Relaxed structures from a DFT study of the reaction Sn (adatom) + Si (top layer) → Sn (top layer) + Si (adatom) (incorporation of an adatom) on clean Si(001)-2×1, strained by +3.0% in its plane

They can include metastable forms and reference structures, such as a clean host or a free molecule. Learned potentials proposed many of the starting structures, and made any amorphous part.

A slab (H32Si112Sn), relaxed in r2SCAN+rVV10 with the first 64 atoms held:
145
Lattice="15.836 0 0 0 15.836 0 0 0 22.5" pbc="T T F"
H 1.98 0.826 6
H 5.939 0.826 6
H 9.898 0.826 6
H 13.857 0.826 6
H 1.98 3.134 6
H 5.939 3.134 6
H 9.898 3.134 6
H 13.857 3.134 6
H 1.98 4.785 6
H 5.939 4.785 6
H 9.898 4.785 6
H 13.857 4.785 6
H 1.98 7.093 6
H 5.939 7.093 6
H 9.898 7.093 6
H 13.857 7.093 6
H 1.98 8.743 6
H 5.939 8.743 6
H 9.898 8.743 6
H 13.857 8.743 6
H 1.98 11.052 6
H 5.939 11.052 6
H 9.898 11.052 6
H 13.857 11.052 6
H 1.98 12.703 6
H 5.939 12.703 6
H 9.898 12.703 6
H 13.857 12.703 6
H 1.98 15.011 6
H 5.939 15.011 6
H 9.898 15.011 6
H 13.857 15.011 6
Si 1.98 1.98 6.943
Si 5.939 1.98 6.943
Si 9.898 1.98 6.943
Si 13.857 1.98 6.943
Si 1.98 5.939 6.943
Si 5.939 5.939 6.943
Si 9.898 5.939 6.943
Si 13.857 5.939 6.943
Si 1.98 9.898 6.943
Si 5.939 9.898 6.943
Si 9.898 9.898 6.943
Si 13.857 9.898 6.943
Si 1.98 13.857 6.943
Si 5.939 13.857 6.943
Si 9.898 13.857 6.943
Si 13.857 13.857 6.943
Si 0 1.98 8.273
Si 3.959 1.98 8.273
Si 7.918 1.98 8.273
Si 11.877 1.98 8.273
Si 0 5.939 8.273
Si 3.959 5.939 8.273
Si 7.918 5.939 8.273
Si 11.877 5.939 8.273
Si 0 9.898 8.273
Si 3.959 9.898 8.273
Si 7.918 9.898 8.273
Si 11.877 9.898 8.273
Si 0 13.857 8.273
Si 3.959 13.857 8.273
Si 7.918 13.857 8.273
Si 11.877 13.857 8.273
Si 3.972 0.001 9.6
Si 15.778 0.002 9.593
Si 4.021 3.959 9.597
Si 7.906 3.959 9.601
Si 11.934 3.959 9.6
Si 15.82 3.959 9.604
Si 3.971 7.917 9.601
Si 7.866 7.92 9.603
Si 11.886 7.921 9.609
Si 15.777 7.916 9.593
Si 4.017 11.877 9.595
Si 7.903 11.877 9.597
Si 11.94 11.877 9.597
Si 15.82 11.877 9.598
Si 7.866 15.834 9.603
Si 11.885 15.833 9.609
Si 1.946 0.002 10.822
Si 2.014 3.959 10.82
Si 9.927 3.959 10.827
Si 1.945 7.917 10.823
Si 2.01 11.876 10.814
Si 9.927 11.877 10.817
Si 9.863 7.938 10.852
Si 9.862 15.816 10.851
Si 5.913 0.012 11.028
Si 13.836 0.004 11.024
Si 5.968 3.959 11.032
Si 13.881 3.959 11.038
Si 5.914 7.906 11.027
Si 13.835 7.913 11.025
Si 5.966 11.877 11.027
Si 13.887 11.877 11.034
Si 1.981 1.98 12.107
Si 9.897 1.978 12.111
Si 1.98 5.937 12.109
Si 9.896 5.941 12.111
Si 1.973 9.902 12.102
Si 9.917 9.932 12.129
Si 9.917 13.823 12.129
Si 1.973 13.852 12.101
Si 5.94 1.984 12.42
Si 13.853 1.977 12.421
Si 5.94 5.935 12.42
Si 13.853 5.94 12.421
Si 5.948 9.895 12.403
Si 13.865 9.884 12.406
Si 5.948 13.859 12.402
Si 13.865 13.87 12.405
Si 0.128 1.884 13.621
Si 8.043 1.882 13.624
Si 3.835 2.085 13.623
Si 11.744 2.063 13.624
Si 3.835 5.837 13.624
Si 11.745 5.853 13.625
Si 0.126 6.036 13.624
Si 8.043 6.033 13.623
Si 0.123 9.797 13.621
Si 8.063 9.848 13.613
Si 3.837 9.988 13.599
Si 11.78 10.004 13.62
Si 11.78 13.749 13.62
Si 3.836 13.765 13.596
Si 8.063 13.905 13.614
Si 0.123 13.957 13.619
Si 2.953 0.007 14.318
Si 1.01 3.961 14.334
Si 8.923 3.958 14.335
Si 2.954 7.913 14.324
Si 10.878 7.941 14.325
Si 1 11.876 14.317
Si 10.877 15.811 14.325
Si 9.093 11.877 14.775
Si 8.649 7.939 14.927
Si 3.246 11.878 14.947
Si 8.649 15.813 14.931
Si 0.731 0 14.973
Si 3.236 3.961 14.986
Si 11.146 3.958 14.959
Si 0.729 7.918 14.976
Si 11.431 11.877 15.099
Sn 6.679 11.873 15.33

A slab (H32Si112Sn), relaxed in r2SCAN+rVV10 with the first 64 atoms held:
145
Lattice="15.836 0 0 0 15.836 0 0 0 22.5" pbc="T T F"
H 1.98 0.826 6
H 5.939 0.826 6
H 9.898 0.826 6
H 13.857 0.826 6
H 1.98 3.134 6
H 5.939 3.134 6
H 9.898 3.134 6
H 13.857 3.134 6
H 1.98 4.785 6
H 5.939 4.785 6
H 9.898 4.785 6
H 13.857 4.785 6
H 1.98 7.093 6
H 5.939 7.093 6
H 9.898 7.093 6
H 13.857 7.093 6
H 1.98 8.743 6
H 5.939 8.743 6
H 9.898 8.743 6
H 13.857 8.743 6
H 1.98 11.052 6
H 5.939 11.052 6
H 9.898 11.052 6
H 13.857 11.052 6
H 1.98 12.703 6
H 5.939 12.703 6
H 9.898 12.703 6
H 13.857 12.703 6
H 1.98 15.011 6
H 5.939 15.011 6
H 9.898 15.011 6
H 13.857 15.011 6
Si 1.98 1.98 6.943
Si 5.939 1.98 6.943
Si 9.898 1.98 6.943
Si 13.857 1.98 6.943
Si 1.98 5.939 6.943
Si 5.939 5.939 6.943
Si 9.898 5.939 6.943
Si 13.857 5.939 6.943
Si 1.98 9.898 6.943
Si 5.939 9.898 6.943
Si 9.898 9.898 6.943
Si 13.857 9.898 6.943
Si 1.98 13.857 6.943
Si 5.939 13.857 6.943
Si 9.898 13.857 6.943
Si 13.857 13.857 6.943
Si 0 1.98 8.273
Si 3.959 1.98 8.273
Si 7.918 1.98 8.273
Si 11.877 1.98 8.273
Si 0 5.939 8.273
Si 3.959 5.939 8.273
Si 7.918 5.939 8.273
Si 11.877 5.939 8.273
Si 0 9.898 8.273
Si 3.959 9.898 8.273
Si 7.918 9.898 8.273
Si 11.877 9.898 8.273
Si 0 13.857 8.273
Si 3.959 13.857 8.273
Si 7.918 13.857 8.273
Si 11.877 13.857 8.273
Si 4.004 0 9.583
Si 7.914 0.009 9.614
Si 11.918 0.009 9.619
Si 15.808 0.002 9.607
Si 15.803 3.948 9.569
Si 3.971 3.954 9.592
Si 7.868 3.959 9.601
Si 11.898 3.96 9.592
Si 4.003 7.921 9.584
Si 7.884 7.918 9.598
Si 11.905 7.914 9.614
Si 15.829 7.928 9.583
Si 3.979 11.88 9.602
Si 7.902 11.867 9.629
Si 11.891 11.871 9.614
Si 15.776 11.875 9.599
Si 1.952 3.956 10.816
Si 9.88 3.993 10.83
Si 2.006 7.92 10.816
Si 1.95 11.878 10.819
Si 2.005 15.834 10.817
Si 9.92 0.029 10.894
Si 9.879 7.919 10.859
Si 9.91 11.815 10.906
Si 5.947 -0.001 11.002
Si 13.87 3.932 10.968
Si 5.905 3.957 11.012
Si 5.934 7.926 11.008
Si 13.896 7.944 10.99
Si 5.925 11.874 11.029
Si 13.833 11.867 11.04
Si 13.87 0.006 11.054
Si 1.979 1.977 12.1
Si 1.968 5.938 12.095
Si 9.819 5.947 12.132
Si 1.978 9.898 12.104
Si 1.981 13.857 12.102
Si 9.955 2.056 12.158
Si 9.909 9.836 12.229
Si 9.942 13.836 12.152
Si 13.941 5.927 12.261
Si 5.892 1.969 12.382
Si 13.871 2.005 12.425
Si 5.876 5.938 12.367
Si 5.928 9.896 12.407
Si 13.858 9.885 12.432
Si 13.866 13.849 12.425
Si 5.914 13.873 12.392
Si 11.854 5.938 13.346
Si 3.815 1.876 13.626
Si 7.979 1.992 13.601
Si 0.135 2.084 13.619
Si 0.113 5.84 13.601
Si 3.809 6.04 13.605
Si 7.923 6.027 13.601
Si 3.828 9.792 13.613
Si 0.129 9.999 13.616
Si 0.134 13.757 13.621
Si 8.012 13.879 13.597
Si 3.825 13.959 13.622
Si 11.794 2.04 13.691
Si 7.985 9.795 13.658
Si 11.795 9.758 13.718
Si 11.782 13.885 13.657
Si 8.865 4.035 14.228
Si 1.007 0.002 14.333
Si 9.055 0.027 14.279
Si 2.937 3.962 14.318
Si 0.992 7.916 14.316
Si 8.888 11.836 14.297
Si 2.953 11.873 14.321
Si 11.118 11.838 14.652
Si 11.184 4.111 14.792
Si 11.098 7.708 14.837
Si 11.249 0.039 14.892
Si 3.233 -0.002 14.991
Si 0.712 3.969 14.97
Si 3.218 7.913 14.967
Si 0.73 11.876 14.98
Sn 8.47 7.872 15.452
Si 12.432 5.93 15.696

A slab (H32Si112Sn), relaxed in r2SCAN+rVV10 with the first 64 atoms held:
145
Lattice="15.836 0 0 0 15.836 0 0 0 22.5" pbc="T T F"
H 1.98 0.826 6
H 5.939 0.826 6
H 9.898 0.826 6
H 13.857 0.826 6
H 1.98 3.134 6
H 5.939 3.134 6
H 9.898 3.134 6
H 13.857 3.134 6
H 1.98 4.785 6
H 5.939 4.785 6
H 9.898 4.785 6
H 13.857 4.785 6
H 1.98 7.093 6
H 5.939 7.093 6
H 9.898 7.093 6
H 13.857 7.093 6
H 1.98 8.743 6
H 5.939 8.743 6
H 9.898 8.743 6
H 13.857 8.743 6
H 1.98 11.052 6
H 5.939 11.052 6
H 9.898 11.052 6
H 13.857 11.052 6
H 1.98 12.703 6
H 5.939 12.703 6
H 9.898 12.703 6
H 13.857 12.703 6
H 1.98 15.011 6
H 5.939 15.011 6
H 9.898 15.011 6
H 13.857 15.011 6
Si 1.98 1.98 6.943
Si 5.939 1.98 6.943
Si 9.898 1.98 6.943
Si 13.857 1.98 6.943
Si 1.98 5.939 6.943
Si 5.939 5.939 6.943
Si 9.898 5.939 6.943
Si 13.857 5.939 6.943
Si 1.98 9.898 6.943
Si 5.939 9.898 6.943
Si 9.898 9.898 6.943
Si 13.857 9.898 6.943
Si 1.98 13.857 6.943
Si 5.939 13.857 6.943
Si 9.898 13.857 6.943
Si 13.857 13.857 6.943
Si 0 1.98 8.273
Si 3.959 1.98 8.273
Si 7.918 1.98 8.273
Si 11.877 1.98 8.273
Si 0 5.939 8.273
Si 3.959 5.939 8.273
Si 7.918 5.939 8.273
Si 11.877 5.939 8.273
Si 0 9.898 8.273
Si 3.959 9.898 8.273
Si 7.918 9.898 8.273
Si 11.877 9.898 8.273
Si 0 13.857 8.273
Si 3.959 13.857 8.273
Si 7.918 13.857 8.273
Si 11.877 13.857 8.273
Si 4.003 0 9.584
Si 3.979 3.956 9.602
Si 7.902 3.969 9.629
Si 11.892 3.965 9.614
Si 15.776 3.961 9.599
Si 4.004 7.915 9.584
Si 7.885 7.918 9.597
Si 11.904 7.921 9.614
Si 15.829 7.908 9.584
Si 3.971 11.882 9.592
Si 7.868 11.877 9.601
Si 11.898 11.876 9.592
Si 15.803 11.888 9.569
Si 7.913 15.827 9.614
Si 11.918 15.827 9.619
Si 15.808 15.834 9.607
Si 2.004 0.001 10.817
Si 1.95 3.958 10.82
Si 2.007 7.915 10.816
Si 9.881 11.842 10.831
Si 1.953 11.88 10.817
Si 9.91 4.02 10.906
Si 9.877 7.916 10.859
Si 9.92 15.805 10.893
Si 5.946 0 11.002
Si 5.925 3.962 11.029
Si 13.834 3.969 11.04
Si 5.934 7.909 11.007
Si 13.896 7.892 10.99
Si 5.905 11.878 11.012
Si 13.87 11.905 10.968
Si 13.869 15.831 11.055
Si 1.98 1.978 12.102
Si 1.978 5.938 12.103
Si 1.969 9.897 12.095
Si 9.818 9.887 12.132
Si 1.979 13.858 12.099
Si 9.942 1.997 12.151
Si 9.91 5.999 12.23
Si 9.957 13.778 12.157
Si 13.941 9.91 12.261
Si 5.914 1.963 12.392
Si 13.864 1.989 12.426
Si 5.928 5.94 12.407
Si 13.857 5.951 12.434
Si 5.876 9.898 12.367
Si 13.871 13.832 12.425
Si 5.891 13.867 12.382
Si 11.854 9.902 13.347
Si 3.825 1.876 13.622
Si 8.013 1.96 13.597
Si 0.133 2.078 13.622
Si 0.129 5.838 13.615
Si 3.829 6.045 13.613
Si 3.809 9.796 13.604
Si 7.925 9.813 13.6
Si 0.113 9.996 13.6
Si 0.136 13.752 13.619
Si 7.979 13.848 13.602
Si 3.815 13.961 13.626
Si 11.779 1.955 13.658
Si 7.984 6.045 13.658
Si 11.794 6.075 13.719
Si 11.795 13.8 13.691
Si 8.867 11.806 14.223
Si 2.957 3.963 14.322
Si 8.891 4.005 14.292
Si 0.994 7.92 14.317
Si 2.937 11.874 14.317
Si 1.008 15.834 14.334
Si 9.058 15.813 14.279
Si 11.119 3.999 14.668
Si 11.097 8.128 14.836
Si 11.185 11.728 14.792
Si 11.25 15.8 14.896
Si 3.235 0.002 14.992
Si 0.735 3.96 14.974
Si 3.221 7.923 14.969
Si 0.713 11.866 14.969
Sn 8.472 7.968 15.452
Si 12.43 9.905 15.696

A slab (H32Si112Sn), relaxed in r2SCAN+rVV10 with the first 64 atoms held:
145
Lattice="15.836 0 0 0 15.836 0 0 0 22.5" pbc="T T F"
H 1.98 0.826 6
H 5.939 0.826 6
H 9.898 0.826 6
H 13.857 0.826 6
H 1.98 3.134 6
H 5.939 3.134 6
H 9.898 3.134 6
H 13.857 3.134 6
H 1.98 4.785 6
H 5.939 4.785 6
H 9.898 4.785 6
H 13.857 4.785 6
H 1.98 7.093 6
H 5.939 7.093 6
H 9.898 7.093 6
H 13.857 7.093 6
H 1.98 8.743 6
H 5.939 8.743 6
H 9.898 8.743 6
H 13.857 8.743 6
H 1.98 11.052 6
H 5.939 11.052 6
H 9.898 11.052 6
H 13.857 11.052 6
H 1.98 12.703 6
H 5.939 12.703 6
H 9.898 12.703 6
H 13.857 12.703 6
H 1.98 15.011 6
H 5.939 15.011 6
H 9.898 15.011 6
H 13.857 15.011 6
Si 1.98 1.98 6.943
Si 5.939 1.98 6.943
Si 9.898 1.98 6.943
Si 13.857 1.98 6.943
Si 1.98 5.939 6.943
Si 5.939 5.939 6.943
Si 9.898 5.939 6.943
Si 13.857 5.939 6.943
Si 1.98 9.898 6.943
Si 5.939 9.898 6.943
Si 9.898 9.898 6.943
Si 13.857 9.898 6.943
Si 1.98 13.857 6.943
Si 5.939 13.857 6.943
Si 9.898 13.857 6.943
Si 13.857 13.857 6.943
Si 0 1.98 8.273
Si 3.959 1.98 8.273
Si 7.918 1.98 8.273
Si 11.877 1.98 8.273
Si 0 5.939 8.273
Si 3.959 5.939 8.273
Si 7.918 5.939 8.273
Si 11.877 5.939 8.273
Si 0 9.898 8.273
Si 3.959 9.898 8.273
Si 7.918 9.898 8.273
Si 11.877 9.898 8.273
Si 0 13.857 8.273
Si 3.959 13.857 8.273
Si 7.918 13.857 8.273
Si 11.877 13.857 8.273
Si 11.893 0.001 9.6
Si 0.001 3.966 9.612
Si 4.003 3.964 9.604
Si 7.896 3.969 9.619
Si 11.924 3.962 9.595
Si 3.976 7.921 9.6
Si 7.879 7.905 9.571
Si 11.888 7.916 9.598
Si 15.793 7.92 9.601
Si 3.99 11.875 9.598
Si 7.919 11.883 9.589
Si 11.919 11.876 9.589
Si 15.815 11.877 9.599
Si 3.971 15.831 9.607
Si 7.851 15.833 9.599
Si 15.806 15.827 9.621
Si 9.862 0.001 10.813
Si 9.929 3.988 10.849
Si 1.959 7.933 10.849
Si 9.864 7.913 10.82
Si 9.929 11.851 10.845
Si 2.015 3.993 10.874
Si 1.98 11.858 10.852
Si 1.979 15.809 10.883
Si 13.835 0 11.03
Si 5.939 3.968 11.043
Si 13.877 3.95 11.007
Si 5.948 7.888 10.977
Si 13.831 7.915 11.01
Si 5.969 11.908 10.97
Si 13.861 11.887 11
Si 5.901 15.828 11.043
Si 2.004 1.983 12.135
Si 9.895 1.982 12.106
Si 9.859 9.861 12.139
Si 9.889 13.855 12.106
Si 2.024 5.989 12.166
Si 9.872 5.974 12.154
Si 1.933 9.896 12.155
Si 6.019 9.905 12.24
Si 1.994 13.808 12.17
Si 5.937 1.979 12.419
Si 13.846 1.986 12.406
Si 13.833 5.927 12.373
Si 5.92 5.95 12.431
Si 13.789 9.908 12.357
Si 5.932 13.837 12.427
Si 13.829 13.85 12.401
Si 3.967 9.872 13.374
Si 0.118 1.928 13.596
Si 8.039 1.868 13.62
Si 3.848 2.075 13.638
Si 11.748 2.08 13.621
Si 11.776 5.86 13.629
Si 0.076 5.988 13.583
Si 7.978 9.853 13.624
Si 15.825 9.933 13.607
Si 11.747 9.969 13.615
Si 11.738 13.747 13.622
Si 0.089 13.864 13.592
Si 8.034 13.973 13.618
Si 3.842 6.011 13.71
Si 7.995 5.99 13.652
Si 3.858 13.691 13.707
Si 8.908 3.942 14.301
Si 1.026 3.983 14.326
Si 8.892 11.896 14.286
Si 3.011 15.806 14.348
Si 10.874 15.833 14.336
Si 10.982 7.911 14.445
Si 0.767 7.974 14.609
Si 0.708 11.866 14.654
Si 3.149 8.082 14.771
Si 3.078 11.661 14.793
Si 0.777 15.814 14.753
Si 3.241 4.013 14.9
Si 8.645 0.001 14.979
Si 11.139 3.968 14.97
Si 11.12 11.858 14.967
Sn 8.47 7.936 15.462
Si 4.345 9.904 15.751

A slab (H32Si112Sn), relaxed in r2SCAN+rVV10 with the first 64 atoms held:
145
Lattice="15.836 0 0 0 15.836 0 0 0 22.5" pbc="T T F"
H 1.98 0.826 6
H 5.939 0.826 6
H 9.898 0.826 6
H 13.857 0.826 6
H 1.98 3.134 6
H 5.939 3.134 6
H 9.898 3.134 6
H 13.857 3.134 6
H 1.98 4.785 6
H 5.939 4.785 6
H 9.898 4.785 6
H 13.857 4.785 6
H 1.98 7.093 6
H 5.939 7.093 6
H 9.898 7.093 6
H 13.857 7.093 6
H 1.98 8.743 6
H 5.939 8.743 6
H 9.898 8.743 6
H 13.857 8.743 6
H 1.98 11.052 6
H 5.939 11.052 6
H 9.898 11.052 6
H 13.857 11.052 6
H 1.98 12.703 6
H 5.939 12.703 6
H 9.898 12.703 6
H 13.857 12.703 6
H 1.98 15.011 6
H 5.939 15.011 6
H 9.898 15.011 6
H 13.857 15.011 6
Si 1.98 1.98 6.943
Si 5.939 1.98 6.943
Si 9.898 1.98 6.943
Si 13.857 1.98 6.943
Si 1.98 5.939 6.943
Si 5.939 5.939 6.943
Si 9.898 5.939 6.943
Si 13.857 5.939 6.943
Si 1.98 9.898 6.943
Si 5.939 9.898 6.943
Si 9.898 9.898 6.943
Si 13.857 9.898 6.943
Si 1.98 13.857 6.943
Si 5.939 13.857 6.943
Si 9.898 13.857 6.943
Si 13.857 13.857 6.943
Si 0 1.98 8.273
Si 3.959 1.98 8.273
Si 7.918 1.98 8.273
Si 11.877 1.98 8.273
Si 0 5.939 8.273
Si 3.959 5.939 8.273
Si 7.918 5.939 8.273
Si 11.877 5.939 8.273
Si 0 9.898 8.273
Si 3.959 9.898 8.273
Si 7.918 9.898 8.273
Si 11.877 9.898 8.273
Si 0 13.857 8.273
Si 3.959 13.857 8.273
Si 7.918 13.857 8.273
Si 11.877 13.857 8.273
Si 11.896 0 9.602
Si 0.001 3.965 9.612
Si 4.001 3.962 9.606
Si 7.896 3.969 9.621
Si 11.925 3.962 9.597
Si 3.979 7.918 9.596
Si 7.877 7.906 9.575
Si 11.889 7.915 9.6
Si 15.789 7.918 9.595
Si 3.993 11.879 9.594
Si 7.92 11.882 9.591
Si 11.921 11.876 9.591
Si 15.813 11.88 9.594
Si 3.97 15.83 9.608
Si 7.851 15.834 9.601
Si 15.805 15.826 9.621
Si 9.864 0.002 10.815
Si 9.929 3.989 10.85
Si 1.959 7.924 10.829
Si 9.864 7.915 10.822
Si 1.983 11.874 10.837
Si 9.931 11.851 10.846
Si 2.014 3.99 10.875
Si 1.977 15.804 10.883
Si 5.937 3.968 11.045
Si 13.879 3.951 11.01
Si 5.945 7.89 10.982
Si 13.833 7.913 11.011
Si 5.968 11.908 10.972
Si 13.865 11.888 11.003
Si 5.901 15.83 11.044
Si 13.838 15.834 11.035
Si 2.003 1.98 12.13
Si 9.896 1.983 12.107
Si 1.915 9.896 12.096
Si 9.863 9.861 12.143
Si 9.892 13.855 12.106
Si 2.015 5.988 12.164
Si 9.875 5.975 12.156
Si 6.004 9.91 12.249
Si 1.995 13.809 12.181
Si 5.933 1.979 12.424
Si 13.85 1.985 12.41
Si 5.917 5.949 12.434
Si 13.845 5.927 12.38
Si 13.81 9.907 12.359
Si 5.934 13.839 12.429
Si 13.836 13.848 12.411
Si 3.925 9.889 13.355
Si 0.122 1.927 13.604
Si 8.04 1.868 13.62
Si 3.841 2.067 13.644
Si 11.75 2.082 13.622
Si 11.781 5.864 13.628
Si 0.088 5.992 13.597
Si 0.039 9.9 13.564
Si 7.973 9.854 13.625
Si 11.76 9.967 13.613
Si 11.74 13.745 13.623
Si 0.094 13.863 13.624
Si 8.038 13.972 13.618
Si 3.835 6.005 13.711
Si 7.995 5.992 13.653
Si 3.859 13.703 13.709
Si 8.91 3.945 14.3
Si 1.029 3.976 14.335
Si 8.896 11.893 14.285
Si 10.875 15.833 14.333
Si 10.991 7.914 14.449
Si 3.025 15.807 14.4
Si 0.76 7.966 14.689
Si 0.73 11.849 14.662
Si 3.139 8.082 14.779
Si 3.101 11.671 14.8
Si 0.775 15.816 14.776
Si 3.239 4.008 14.902
Si 8.647 0.001 14.977
Si 11.141 3.971 14.968
Si 11.125 11.854 14.966
Sn 8.474 7.939 15.462
Si 4.361 9.887 15.734

A slab (H32Si112Sn), relaxed in r2SCAN+rVV10 with the first 64 atoms held:
145
Lattice="15.836 0 0 0 15.836 0 0 0 22.5" pbc="T T F"
H 1.98 0.826 6
H 5.939 0.826 6
H 9.898 0.826 6
H 13.857 0.826 6
H 1.98 3.134 6
H 5.939 3.134 6
H 9.898 3.134 6
H 13.857 3.134 6
H 1.98 4.785 6
H 5.939 4.785 6
H 9.898 4.785 6
H 13.857 4.785 6
H 1.98 7.093 6
H 5.939 7.093 6
H 9.898 7.093 6
H 13.857 7.093 6
H 1.98 8.743 6
H 5.939 8.743 6
H 9.898 8.743 6
H 13.857 8.743 6
H 1.98 11.052 6
H 5.939 11.052 6
H 9.898 11.052 6
H 13.857 11.052 6
H 1.98 12.703 6
H 5.939 12.703 6
H 9.898 12.703 6
H 13.857 12.703 6
H 1.98 15.011 6
H 5.939 15.011 6
H 9.898 15.011 6
H 13.857 15.011 6
Si 1.98 1.98 6.943
Si 5.939 1.98 6.943
Si 9.898 1.98 6.943
Si 13.857 1.98 6.943
Si 1.98 5.939 6.943
Si 5.939 5.939 6.943
Si 9.898 5.939 6.943
Si 13.857 5.939 6.943
Si 1.98 9.898 6.943
Si 5.939 9.898 6.943
Si 9.898 9.898 6.943
Si 13.857 9.898 6.943
Si 1.98 13.857 6.943
Si 5.939 13.857 6.943
Si 9.898 13.857 6.943
Si 13.857 13.857 6.943
Si 0 1.98 8.273
Si 3.959 1.98 8.273
Si 7.918 1.98 8.273
Si 11.877 1.98 8.273
Si 0 5.939 8.273
Si 3.959 5.939 8.273
Si 7.918 5.939 8.273
Si 11.877 5.939 8.273
Si 0 9.898 8.273
Si 3.959 9.898 8.273
Si 7.918 9.898 8.273
Si 11.877 9.898 8.273
Si 0 13.857 8.273
Si 3.959 13.857 8.273
Si 7.918 13.857 8.273
Si 11.877 13.857 8.273
Si 7.862 0.001 9.592
Si 3.986 3.965 9.618
Si 7.909 3.965 9.605
Si 11.932 3.969 9.602
Si 15.83 3.966 9.609
Si 3.981 7.916 9.601
Si 7.862 7.917 9.588
Si 11.872 7.907 9.587
Si 15.79 7.919 9.588
Si 4.004 11.881 9.6
Si 7.913 11.874 9.599
Si 11.911 11.882 9.576
Si 15.83 11.873 9.596
Si 3.964 15.828 9.614
Si 11.909 15.83 9.612
Si 15.804 15.83 9.614
Si 9.933 3.988 10.847
Si 1.959 7.939 10.825
Si 9.858 7.917 10.825
Si 9.933 11.849 10.843
Si 9.872 15.834 10.814
Si 1.984 3.996 10.902
Si 2.004 11.863 10.856
Si 1.957 15.788 10.885
Si 5.919 0 11.023
Si 5.958 3.955 11.014
Si 13.888 3.968 11.023
Si 5.93 7.922 11.019
Si 13.818 7.896 10.972
Si 5.97 11.89 11
Si 13.857 11.899 10.961
Si 13.861 15.811 11.054
Si 1.991 1.955 12.137
Si 9.903 1.981 12.101
Si 9.881 5.972 12.15
Si 2.041 9.885 12.124
Si 9.893 9.864 12.148
Si 9.908 13.852 12.105
Si 1.961 6.014 12.166
Si 13.795 9.905 12.248
Si 1.99 13.812 12.195
Si 5.953 1.983 12.402
Si 13.842 1.986 12.395
Si 5.964 5.929 12.383
Si 13.863 5.954 12.405
Si 5.982 9.921 12.364
Si 13.875 13.806 12.439
Si 5.957 13.856 12.396
Si 0.027 9.912 13.376
Si 8.049 1.866 13.613
Si 0.099 1.988 13.591
Si 3.859 2.055 13.614
Si 11.752 2.083 13.618
Si 3.886 5.892 13.606
Si 11.784 5.871 13.62
Si 8.018 9.861 13.638
Si 3.932 10.05 13.595
Si 11.809 9.981 13.608
Si 3.889 13.71 13.624
Si 11.76 13.737 13.622
Si 8.05 13.966 13.61
Si 8.009 5.988 13.655
Si 0.082 6.111 13.703
Si 0.125 13.653 13.723
Si 8.921 3.939 14.296
Si 1.056 4.05 14.27
Si 3.139 7.988 14.286
Si 8.938 11.9 14.292
Si 0.95 15.766 14.337
Si 10.886 15.826 14.326
Si 11.029 7.935 14.44
Si 3.202 15.801 14.438
Si 0.825 8.12 14.795
Si 1.03 11.659 14.792
Si 3.263 3.989 14.905
Si 11.152 3.976 14.966
Si 11.171 11.854 14.98
Si 8.656 15.832 14.969
Si 3.411 11.855 15.057
Sn 8.525 7.934 15.462
Si 15.498 9.969 15.746
